Relaxed crystal structures

BaSrBi (I4/mmm), relaxed in r2SCAN:
{"group": "I4/mmm", "cell": {"a": 5.251, "c": 18.672}, "sites": [["Sr", "4c", 0, 0.5, 0], ["Ba", "4e", 0, 0, 0.1759], ["Bi", "4e", 0, 0, 0.3692]]}

BaSrBiF (P21/c), no spin, relaxed in r2SCAN:
{"group": "P2_1/c", "cell": {"a": 9.922, "b": 7.268, "c": 7.632, "beta": 101.66}, "sites": [["Sr", "4e", 0.0397, 0.2395, 0.3794], ["Ba", "4e", 0.357, 0.5125, 0.215], ["Bi", "4e", 0.2718, 0.5042, 0.6831], ["F", "4e", 0.0893, 0.049, 0.6535]]}

SrCaBi (I4/mmm), relaxed in r2SCAN:
{"group": "I4/mmm", "cell": {"a": 4.999, "c": 17.447}, "sites": [["Sr", "4c", 0, 0.5, 0], ["Ca", "4e", 0, 0, 0.1782], ["Bi", "4e", 0, 0, 0.3604]]}
